Relaxed structures from a DFT study of C on Si's site near the interface of SiO2 on 4H-SiC(1-100)

They can include metastable forms and reference structures, such as a clean host or a free molecule. Learned potentials proposed many of the starting structures, and made any amorphous part.

A periodic cell (C81H4O69Si111, charge -2), relaxed in r2SCAN:
265
Lattice="12.3112 0 0 0 10.0772 0 -0.1149 0.7693 25.09" pbc="T T T"
Si 7.613 5.156 0.201
Si 4.517 5.268 0.186
C 7.747 7.061 0.209
C 1.466 7.171 0.245
C 4.589 7.183 0.156
H 2.973 10.014 0.151
Si 1.462 5.281 0.327
Si 10.733 5.136 0.368
C 10.725 7.027 0.383
Si 6.083 2.677 1.147
Si 3.014 2.768 1.134
C 9.139 4.532 1.137
C 6.064 4.564 1.052
Si 3.034 7.755 1.141
Si 6.147 7.763 1.068
Si 12.276 2.64 1.179
Si 9.168 2.687 1.244
C 12.285 4.527 1.185
C 3.021 4.664 1.185
Si 9.196 7.752 1.215
Si 12.258 7.753 1.207
C 3.007 9.622 1.176
C 6.147 9.644 1.156
C 9.171 9.646 1.193
C 12.2 9.63 1.216
Si 4.559 0.185 2.013
C 1.513 2.078 2.036
C 4.536 2.085 2
Si 1.475 0.183 2.058
Si 7.638 0.177 2.114
Si 10.689 0.18 2.141
C 7.618 2.075 2.074
C 10.725 2.076 2.089
Si 6.101 5.204 2.889
Si 9.166 5.207 2.936
C 3.032 7.123 2.915
C 6.134 7.102 2.853
Si 3.037 5.237 2.96
Si 12.269 5.197 2.968
C 9.191 7.101 2.956
C 12.262 7.098 2.957
Si 1.504 2.695 3.831
Si 4.571 2.682 3.812
Si 7.635 2.688 3.85
C 1.502 4.587 3.845
C 4.579 4.572 3.802
C 7.634 4.58 3.807
C 10.715 4.591 3.831
Si 1.495 7.743 3.836
Si 4.582 7.738 3.793
Si 7.645 7.732 3.833
C 1.467 9.629 3.826
C 4.553 9.623 3.761
C 7.637 9.612 3.849
Si 10.723 2.697 3.861
Si 10.719 7.74 3.865
C 10.687 9.626 3.902
Si 3.031 0.161 4.703
C 6.105 2.042 4.687
C 3.035 2.064 4.7
C 9.184 2.081 4.737
C 12.272 2.081 4.719
Si 6.081 10.214 4.738
Si 9.126 0.182 4.819
Si 12.249 0.18 4.758
Si 1.506 5.227 5.624
Si 4.601 5.181 5.593
Si 7.65 5.214 5.603
Si 10.724 5.243 5.616
C 1.492 7.117 5.61
C 4.578 7.064 5.561
C 7.646 7.103 5.596
C 10.715 7.143 5.632
C 5.983 9.574 6.391
Si 6.186 2.551 6.496
Si -0.023 2.715 6.496
Si 3.057 2.685 6.478
Si 9.235 2.697 6.527
C 6.145 4.509 6.478
C 3.051 4.575 6.496
C 9.202 4.591 6.492
C 12.27 4.608 6.499
Si 3.054 7.736 6.47
Si 6.106 7.791 6.455
Si 9.154 7.804 6.513
Si 12.263 7.769 6.512
C 2.999 9.621 6.478
C 12.246 9.646 6.524
C 9.123 9.702 6.62
C 4.59 2.045 7.328
Si 4.6 10.216 7.307
C 7.808 1.89 7.439
C 1.506 2.079 7.362
C 10.789 2.118 7.412
Si 1.484 10.256 7.37
Si 10.667 0.231 7.457
C 8.349 0.425 7.759
Si 6.139 5.218 8.218
C 6.151 7.109 8.22
Si -0.039 5.24 8.282
Si 3.067 5.223 8.275
Si 9.217 5.246 8.262
C -0.027 7.125 8.291
C 3.067 7.115 8.264
C 9.223 7.134 8.268
C 7.757 9.714 9.006
Si 1.503 2.7 9.125
Si 4.613 2.699 9.06
Si 7.716 2.704 9.128
C 7.673 4.597 9.091
Si 4.641 7.74 9.116
Si 1.526 7.753 9.145
Si 7.682 7.818 9.086
C 4.605 9.616 9.1
Si 10.77 2.735 9.194
C 1.501 4.593 9.15
C 4.62 4.592 9.159
C 10.743 4.627 9.219
Si 10.747 7.768 9.184
C 1.518 9.636 9.16
C 10.807 9.634 9.205
C 3.072 2.052 9.909
C 6.135 2.084 9.938
Si 6.183 10.276 9.882
Si 3.087 10.229 9.984
Si 9.245 10.32 9.96
C 0.008 2.108 10.121
C 9.236 2.116 10.06
Si 0.001 10.275 10.088
Si 7.671 5.266 10.822
Si 1.501 5.247 10.91
C 1.537 7.136 10.933
C 4.681 7.122 10.915
C 7.704 7.178 10.897
Si 4.666 5.231 10.96
Si 10.732 5.281 11.021
C 10.733 7.167 10.999
Si 3.059 2.707 11.597
Si 6.097 2.688 11.68
C 3.053 4.596 11.74
C 6.187 9.698 11.688
Si 9.238 2.714 11.809
C 6.227 4.568 11.839
C 9.136 4.592 11.784
Si 3.135 7.706 11.763
Si -0.011 7.781 11.808
Si 6.199 7.829 11.784
Si 9.195 7.861 11.846
C 3.103 9.578 11.785
C 9.258 9.728 11.82
Si 0.008 2.765 11.927
C -0.026 4.662 11.931
C 0.011 9.641 11.898
C 1.639 2.06 12.647
C 4.546 2.103 12.574
C 7.623 2.139 12.624
Si 4.642 10.288 12.595
Si 7.683 10.348 12.627
C 10.763 2.109 12.738
Si 1.6 10.233 12.676
Si 10.777 10.309 12.779
O 8.701 4.973 13.158
O 3.299 6.933 13.229
O -0.044 7.119 13.32
Si 3.01 5.34 13.438
O 6.391 7.521 13.429
Si 7.157 4.464 13.496
O 8.986 7.588 13.49
Si 0.107 5.52 13.604
H 10.712 2.49 13.767
O 7.31 2.855 13.882
O 2.154 2.522 13.955
H 4.706 9.827 14.001
Si 3.797 2.777 14.104
O 1.585 5.252 14.199
O 1.753 9.738 14.222
O 7.611 9.747 14.159
O 4.021 4.407 14.328
Si 7.663 8.12 14.295
O 10.837 9.847 14.371
O 6.634 5.141 14.841
O 11.408 5.111 14.808
O 4.228 2.082 15.482
O 2.808 7.753 15.741
Si 1.775 9.012 15.652
O 7.658 7.839 15.902
Si 11.199 9.42 15.884
O 0.253 8.533 15.967
Si 11.357 4.697 16.363
Si 6.12 5.168 16.36
O 11.038 3.109 16.456
O 5.093 6.422 16.476
O 9.971 8.683 16.612
O 11.525 0.62 16.813
Si 3.998 7.537 16.829
O 2.293 10.106 16.754
Si 4.214 2.845 16.903
O 5.498 3.799 16.963
O 2.967 3.86 17.092
O 0.468 4.938 17.145
O 10.153 5.464 17.107
O 4.638 9.034 17.103
O 7.448 5.263 17.233
Si 8.506 8.361 17.214
Si 11.707 2.042 17.471
O 0.945 2.429 17.729
Si 3.599 10.161 17.719
Si 1.548 3.932 17.839
O 4.189 1.583 17.932
Si 8.807 5.542 18.002
O 7.777 9.644 17.955
O 3.248 7.117 18.213
O 8.666 7.152 18.326
O 11.03 2.155 18.929
O 8.887 4.375 19.15
O 3.195 9.609 19.194
O 1.827 4.339 19.377
Si 8.014 10.205 19.494
Si 3.334 8.027 19.554
O 9.588 9.8 19.623
O 7.886 1.792 19.775
O 4.818 7.776 20.134
Si 8.554 3.258 20.314
O 11.694 8.17 20.339
Si 11.277 2.17 20.531
O 2.083 7.621 20.467
O 7.006 9.319 20.466
Si 10.668 9.38 20.749
Si 1.21 4.348 20.872
O 11.533 0.651 21.043
O 0.197 3.094 21.004
O 0.389 5.747 21.044
O 9.9 2.8 21.096
Si 0.609 7.355 21.071
Si 6.101 8.071 21.073
O 6.926 6.679 21.238
O 7.772 4.186 21.428
O 2.43 4.151 21.947
O 9.674 8.972 21.943
Si 7.794 5.652 22.168
O 9.236 6.43 22.334
O 5.461 8.339 22.522
O 0.606 7.904 22.572
Si 9.369 7.89 23.077
O 2.912 8.964 23.121
Si 2.727 4.506 23.506
Si 4.452 8.923 23.628
O 7.31 5.466 23.711
Si 1.383 8.787 23.668
O 0.736 10.296 23.701
O 4.954 10.488 23.729
O 4.08 5.415 23.753
O 7.632 0.89 23.862
O 10.469 0.861 23.896
O 1.439 5.42 23.905
O 7.985 8.227 23.897
H 10.677 5.496 24.044
O 10.644 8.118 24.051
Si 11.951 1.026 24.594
Si 6.156 1.106 24.566
Si 9.049 1.196 24.624
O 2.837 3.252 24.564
O 5.948 2.717 24.746
O 12.192 2.646 24.78
O 9.066 2.82 24.825

A periodic cell (C81H4O69Si111, charge -2), relaxed in r2SCAN:
265
Lattice="12.3112 0 0 0 10.0772 0 -0.1149 0.7693 25.09" pbc="T T T"
Si 7.63 5.169 0.203
Si 4.535 5.281 0.188
C 7.766 7.075 0.216
C 4.611 7.197 0.163
H 3.064 10.046 0.212
Si 1.483 5.298 0.33
C 1.495 7.19 0.253
Si 10.754 5.149 0.367
C 10.748 7.042 0.382
Si 3.034 2.784 1.141
C 9.159 4.544 1.134
C 6.08 4.579 1.056
Si 6.167 7.777 1.077
Si 6.103 2.693 1.154
Si 9.189 2.699 1.242
Si 12.297 2.654 1.18
C -0.005 4.542 1.184
C 3.039 4.681 1.19
Si 3.064 7.77 1.157
Si 9.22 7.763 1.217
Si 12.283 7.767 1.21
C 3.057 9.636 1.232
C 12.233 9.645 1.223
C 6.173 9.658 1.179
C 9.196 9.657 1.199
C 1.533 2.093 2.041
C 4.558 2.105 2.015
Si 1.506 0.2 2.073
Si 4.611 0.207 2.072
Si 7.669 0.194 2.122
Si 10.715 0.191 2.142
C 7.638 2.088 2.073
C 10.746 2.086 2.084
Si 6.117 5.221 2.894
Si 9.184 5.216 2.935
C 3.062 7.146 2.932
C 6.152 7.121 2.86
Si 12.284 5.209 2.968
Si 3.053 5.257 2.965
C 9.213 7.113 2.954
C 12.287 7.111 2.958
Si 1.517 2.712 3.835
Si 4.588 2.713 3.822
Si 7.656 2.706 3.848
C 1.516 4.603 3.848
C 4.589 4.605 3.81
C 7.648 4.59 3.799
C 10.732 4.596 3.821
Si 7.669 7.735 3.832
Si 1.518 7.755 3.845
Si 4.616 7.761 3.818
C 1.504 9.643 3.843
Si 10.733 2.707 3.858
Si 10.742 7.741 3.872
C 4.627 9.649 3.854
C 7.673 9.625 3.861
C 10.713 9.63 3.902
Si 3.066 0.189 4.723
Si 12.27 0.19 4.746
C 3.05 2.086 4.705
C 6.121 2.088 4.698
C 9.198 2.088 4.723
C 12.283 2.087 4.715
Si 6.178 0.197 4.796
Si 9.159 0.193 4.82
Si 1.508 5.234 5.63
Si 4.595 5.248 5.594
Si 7.661 5.217 5.596
Si 10.736 5.247 5.608
C 1.514 7.131 5.62
C 4.608 7.133 5.583
C 7.669 7.085 5.567
C 10.74 7.125 5.623
Si 3.057 2.706 6.482
Si 6.175 2.71 6.488
Si 9.16 2.711 6.519
Si 12.265 2.708 6.495
C 3.054 4.599 6.496
C 6.103 4.611 6.454
C 9.226 4.614 6.472
C 12.272 4.599 6.5
Si 3.078 7.75 6.484
Si 12.264 7.75 6.505
Si 6.201 7.753 6.513
Si 9.14 7.756 6.532
C 3.081 9.637 6.49
C 12.251 9.638 6.509
C 6.29 9.613 6.572
C 9.065 9.617 6.591
C 4.598 2.084 7.324
C 7.662 2.231 7.341
C 1.498 2.082 7.355
C 10.744 2.096 7.396
C 7.682 9.455 7.372
Si 1.508 10.264 7.374
Si 4.675 10.268 7.355
Si 10.671 10.276 7.396
Si 6.127 5.214 8.23
Si 3.06 5.224 8.281
Si 9.206 5.219 8.259
Si 12.259 5.227 8.282
C -0.034 7.12 8.29
C 3.062 7.118 8.271
C 6.124 7.082 8.255
C 9.234 7.088 8.281
C 7.68 9.611 8.96
Si 1.488 2.696 9.122
Si 4.603 2.702 9.068
Si 7.664 2.708 9.051
C 1.491 4.587 9.15
C 7.656 4.612 9.115
Si 1.515 7.744 9.145
Si 4.63 7.728 9.132
Si 7.676 7.752 9.072
C 4.602 9.613 9.112
Si 10.744 2.712 9.175
C 4.605 4.587 9.169
C 10.733 4.599 9.213
Si 10.726 7.745 9.174
C 1.502 9.629 9.153
C 10.754 9.635 9.167
C 3.054 2.045 9.906
C 6.114 2.074 9.939
Si 6.174 10.27 9.895
C 9.192 2.084 10.002
Si 3.07 10.227 9.987
Si 9.177 10.28 9.953
C -0.013 2.096 10.104
Si -0.03 10.271 10.065
Si 7.652 5.253 10.833
Si 1.486 5.235 10.91
C 1.522 7.125 10.931
C 4.665 7.112 10.927
C 7.685 7.135 10.92
Si 4.655 5.219 10.969
Si 10.716 5.258 11.009
C 10.717 7.15 10.993
Si 3.039 2.697 11.595
Si 6.077 2.676 11.675
C 3.036 4.585 11.743
C 6.164 9.677 11.693
Si 9.204 2.687 11.76
C 9.123 4.564 11.771
Si 3.117 7.694 11.767
Si -0.03 7.762 11.8
Si 6.19 7.805 11.793
Si 9.165 7.819 11.84
C 3.08 9.566 11.781
C 9.206 9.694 11.779
Si -0.017 2.75 11.913
C 6.209 4.55 11.852
C -0.044 4.648 11.928
C -0.018 9.624 11.871
C 1.614 2.047 12.638
C 4.524 2.088 12.573
C 7.604 2.118 12.61
Si 4.618 10.275 12.595
Si 7.652 10.332 12.62
C 10.728 2.084 12.698
Si 1.572 10.222 12.662
Si 10.746 10.29 12.741
O 8.704 4.935 13.154
O 3.275 6.923 13.233
O -0.057 7.108 13.313
Si 2.99 5.328 13.44
O 6.376 7.514 13.444
Si 7.155 4.438 13.497
O 8.978 7.577 13.493
Si 0.089 5.507 13.6
H 10.651 2.465 13.726
O 2.128 2.51 13.947
O 7.31 2.827 13.875
H 4.681 9.812 14.001
Si 3.774 2.764 14.1
O 1.565 5.238 14.199
O 1.724 9.722 14.207
O 7.612 9.739 14.154
O 4.002 4.394 14.328
Si 7.654 8.111 14.298
O 10.799 9.826 14.333
O 6.647 5.116 14.849
O 11.39 5.108 14.806
O 4.199 2.073 15.48
Si 1.75 9.005 15.642
O 2.778 7.742 15.743
O 7.645 7.839 15.907
O 0.224 8.532 15.949
Si 11.175 9.425 15.854
Si 11.335 4.705 16.363
Si 6.106 5.163 16.357
O 5.072 6.415 16.448
O 11.01 3.12 16.465
O 9.953 8.698 16.602
O 2.269 10.101 16.741
O 11.513 0.636 16.762
Si 3.982 7.531 16.817
Si 4.193 2.844 16.898
O 5.481 3.792 16.956
O 2.952 3.867 17.088
O 0.446 4.945 17.148
O 10.125 5.477 17.092
O 4.618 9.032 17.084
Si 8.495 8.369 17.214
O 7.413 5.277 17.26
Si 11.694 2.042 17.456
O 0.932 2.435 17.713
Si 3.579 10.157 17.703
Si 1.532 3.938 17.834
O 4.163 1.58 17.925
Si 8.79 5.552 18.002
O 7.773 9.654 17.957
O 3.258 7.107 18.214
O 8.659 7.162 18.328
O 11.033 2.132 18.924
O 8.887 4.381 19.146
O 3.182 9.602 19.179
O 1.817 4.344 19.373
Si 8.019 10.212 19.495
Si 3.337 8.024 19.55
O 9.592 9.8 19.622
O 7.892 1.799 19.778
O 4.821 7.789 20.137
Si 8.559 3.266 20.313
O 11.699 8.172 20.352
Si 11.283 2.169 20.525
O 2.089 7.616 20.467
O 7.012 9.327 20.468
Si 10.671 9.384 20.752
Si 1.213 4.352 20.875
O 11.536 0.654 21.047
O 0.203 3.093 20.999
O 9.909 2.809 21.088
O 0.394 5.75 21.058
Si 0.617 7.359 21.081
Si 6.107 8.079 21.073
O 6.931 6.685 21.238
O 7.782 4.194 21.431
O 2.436 4.157 21.95
O 9.674 8.985 21.947
Si 7.802 5.662 22.169
O 9.244 6.442 22.334
O 5.476 8.351 22.526
O 0.628 7.916 22.58
Si 9.378 7.9 23.08
O 2.935 8.979 23.125
Si 2.742 4.519 23.507
Si 4.473 8.934 23.636
O 7.319 5.48 23.714
Si 1.408 8.801 23.674
O 0.762 10.31 23.707
O 4.975 10.497 23.748
O 4.095 5.429 23.755
O 7.649 0.899 23.878
O 10.494 0.87 23.907
O 1.457 5.437 23.908
O 7.997 8.24 23.902
H 10.698 5.51 24.042
O 10.657 8.129 24.049
Si 11.978 1.041 24.6
Si 6.174 1.119 24.584
Si 9.072 1.208 24.631
O 2.856 3.268 24.572
O -0.093 2.66 24.78
O 5.959 2.73 24.755
O 9.085 2.832 24.823

A periodic cell (C81H4O69Si111, charge -1, net moment 1 μB), relaxed in r2SCAN:
265
Lattice="12.3112 0 0 0 10.0772 0 -0.1149 0.7693 25.09" pbc="T T T"
Si 7.615 5.16 0.196
Si 4.52 5.271 0.182
C 7.75 7.065 0.209
C 1.47 7.174 0.246
C 4.593 7.186 0.157
H 2.987 10.017 0.156
Si 1.466 5.284 0.324
Si 10.737 5.139 0.363
C 10.729 7.031 0.382
Si 6.086 2.682 1.146
Si 3.018 2.773 1.13
C 9.143 4.536 1.138
C 6.067 4.568 1.054
Si 3.04 7.757 1.137
Si 6.151 7.766 1.065
Si 12.281 2.644 1.175
Si 9.171 2.691 1.242
C 12.288 4.531 1.185
C 3.025 4.668 1.187
Si 9.2 7.755 1.211
Si 12.263 7.755 1.202
C 3.015 9.625 1.181
C 6.154 9.648 1.162
C 9.175 9.65 1.195
C 12.205 9.633 1.217
Si 4.566 0.19 2.014
C 1.517 2.081 2.036
C 4.54 2.089 2.003
Si 1.481 0.187 2.052
Si 7.645 0.182 2.113
Si 10.693 0.184 2.134
C 7.622 2.08 2.077
C 10.729 2.079 2.089
Si 6.104 5.209 2.885
Si 9.169 5.21 2.93
C 3.037 7.127 2.917
C 6.139 7.108 2.856
Si 3.04 5.24 2.956
Si 12.272 5.2 2.964
C 9.195 7.105 2.956
C 12.266 7.101 2.958
Si 1.508 2.7 3.826
Si 4.571 2.689 3.807
Si 7.637 2.697 3.844
C 1.504 4.59 3.846
C 4.581 4.578 3.804
C 7.637 4.587 3.809
C 10.718 4.595 3.831
Si 1.5 7.743 3.832
Si 4.587 7.741 3.79
Si 7.65 7.734 3.829
C 1.475 9.631 3.825
C 4.562 9.627 3.771
Si 10.729 2.704 3.854
Si 10.723 7.739 3.859
C 7.647 9.616 3.859
C 10.691 9.627 3.905
Si 6.088 0.147 4.735
Si 3.035 0.167 4.699
Si 12.259 0.184 4.74
C 3.038 2.068 4.701
C 6.108 2.051 4.69
C 9.188 2.087 4.733
C 12.274 2.083 4.72
Si 9.137 0.196 4.808
Si 1.507 5.225 5.621
Si 4.599 5.189 5.59
Si 7.654 5.218 5.6
Si 10.722 5.238 5.614
C 1.497 7.116 5.61
C 4.584 7.074 5.564
C 7.654 7.113 5.6
C 10.714 7.145 5.634
C 6.006 9.583 6.406
Si 6.167 2.583 6.484
Si -0.024 2.716 6.493
Si 3.055 2.69 6.475
Si 9.228 2.685 6.518
C 6.144 4.523 6.478
C 3.052 4.58 6.497
C 9.2 4.582 6.496
C 12.267 4.607 6.502
Si 3.057 7.736 6.472
Si 6.109 7.787 6.457
Si 9.159 7.799 6.52
Si 12.27 7.752 6.508
C 3.008 9.622 6.477
C 12.262 9.634 6.509
C 9.112 9.733 6.648
C 4.59 2.053 7.329
Si 4.601 10.224 7.313
C 7.767 1.887 7.415
C 1.503 2.08 7.362
C 10.781 2.103 7.413
Si 1.498 10.259 7.372
Si 10.748 10.287 7.423
C 8.072 0.342 7.602
Si 6.138 5.22 8.221
C 6.154 7.116 8.226
Si -0.038 5.237 8.285
Si 3.066 5.225 8.276
Si 9.217 5.238 8.263
C -0.027 7.127 8.293
C 3.069 7.118 8.265
C 9.225 7.13 8.271
C 7.765 9.739 8.983
Si 1.503 2.703 9.127
Si 4.609 2.705 9.063
Si 7.704 2.693 9.126
C 7.673 4.587 9.087
Si 4.639 7.739 9.122
Si 7.687 7.81 9.087
C 4.611 9.617 9.101
Si 10.773 2.732 9.196
C 1.501 4.594 9.152
C 4.62 4.596 9.161
C 10.742 4.622 9.219
Si 1.529 7.751 9.15
Si 10.745 7.764 9.185
C 1.517 9.636 9.159
C 10.79 9.649 9.193
C 3.07 2.053 9.911
C 6.129 2.088 9.944
Si 6.175 10.287 9.895
C 9.232 2.101 10.049
Si 3.087 10.231 9.99
Si 9.251 10.302 10.033
C 0.006 2.109 10.12
Si 0.003 10.28 10.09
Si 7.666 5.259 10.821
Si 1.5 5.246 10.915
C 1.536 7.136 10.935
C 4.68 7.123 10.917
C 7.702 7.177 10.894
Si 4.663 5.231 10.966
Si 10.734 5.276 11.022
C 10.732 7.166 10.998
Si 3.056 2.709 11.602
Si 6.091 2.692 11.69
C 3.051 4.596 11.742
C 6.186 9.696 11.689
Si 9.234 2.711 11.805
C 6.226 4.569 11.841
C 9.134 4.589 11.778
Si 3.133 7.706 11.768
Si -0.01 7.777 11.812
Si 6.195 7.825 11.79
C 3.1 9.578 11.785
C 9.248 9.714 11.831
Si 0.007 2.766 11.931
C -0.028 4.662 11.933
Si 9.192 7.841 11.856
C 0.006 9.639 11.893
C 1.636 2.059 12.649
C 4.542 2.103 12.577
C 7.621 2.137 12.624
Si 4.637 10.289 12.6
Si 7.671 10.347 12.641
C 10.757 2.105 12.732
Si 1.598 10.232 12.682
Si 10.781 10.307 12.789
O 8.704 4.968 13.151
O 3.3 6.933 13.229
O -0.05 7.118 13.32
Si 3.009 5.341 13.445
O 6.392 7.519 13.429
Si 7.159 4.465 13.503
O 8.982 7.58 13.493
Si 0.102 5.519 13.613
H 10.699 2.489 13.76
O 7.313 2.853 13.879
O 2.15 2.524 13.953
H 4.71 9.821 14.002
Si 3.794 2.777 14.113
O 1.583 5.253 14.198
O 1.749 9.728 14.22
O 7.611 9.741 14.163
O 4.022 4.406 14.325
Si 7.66 8.112 14.308
O 10.831 9.837 14.367
O 6.637 5.142 14.844
O 11.402 5.107 14.808
O 4.227 2.079 15.483
O 2.805 7.747 15.741
Si 1.773 9.007 15.658
O 7.654 7.834 15.908
Si 11.196 9.416 15.889
O 0.248 8.529 15.961
Si 11.354 4.695 16.368
Si 6.12 5.167 16.367
O 11.034 3.108 16.455
O 5.09 6.418 16.47
O 9.964 8.68 16.606
O 11.524 0.621 16.803
Si 3.996 7.533 16.832
O 2.291 10.104 16.751
Si 4.214 2.842 16.909
O 5.5 3.794 16.959
O 2.968 3.858 17.089
O 0.469 4.937 17.139
O 10.151 5.466 17.107
O 4.635 9.031 17.1
O 7.449 5.263 17.235
Si 8.504 8.359 17.224
Si 11.706 2.041 17.471
O 0.944 2.428 17.723
Si 3.597 10.157 17.721
Si 1.548 3.93 17.837
O 4.187 1.578 17.933
Si 8.808 5.54 18.008
O 7.775 9.644 17.956
O 3.25 7.112 18.216
O 8.666 7.15 18.332
O 11.031 2.149 18.929
O 8.889 4.373 19.153
O 3.191 9.603 19.193
O 1.826 4.339 19.375
Si 8.015 10.206 19.495
Si 3.333 8.022 19.558
O 9.588 9.796 19.621
O 7.887 1.792 19.777
O 4.817 7.775 20.139
Si 8.556 3.255 20.317
O 11.692 8.165 20.342
Si 11.279 2.166 20.531
O 2.082 7.617 20.471
O 7.007 9.319 20.467
Si 10.668 9.378 20.747
Si 1.21 4.345 20.87
O 11.534 0.647 21.044
O 0.201 3.089 21.004
O 0.389 5.742 21.049
O 9.903 2.797 21.098
Si 0.608 7.351 21.071
Si 6.103 8.071 21.071
O 6.928 6.679 21.24
O 7.776 4.184 21.433
O 2.433 4.149 21.945
O 9.673 8.976 21.945
Si 7.796 5.651 22.166
O 9.237 6.429 22.342
O 5.469 8.342 22.526
O 0.606 7.901 22.575
Si 9.37 7.892 23.075
O 2.917 8.964 23.123
Si 2.731 4.506 23.5
Si 4.457 8.925 23.624
O 7.309 5.468 23.713
Si 1.387 8.787 23.663
O 0.743 10.298 23.704
O 4.954 10.49 23.738
O 4.083 5.415 23.755
O 7.634 0.892 23.865
O 10.473 0.862 23.899
O 1.443 5.419 23.907
O 7.989 8.234 23.902
H 10.681 5.494 24.042
O 10.645 8.122 24.052
Si 11.956 1.029 24.589
Si 6.159 1.109 24.566
Si 9.053 1.2 24.62
O 2.842 3.254 24.566
O 5.952 2.721 24.75
O 12.196 2.649 24.78
O 9.068 2.823 24.826
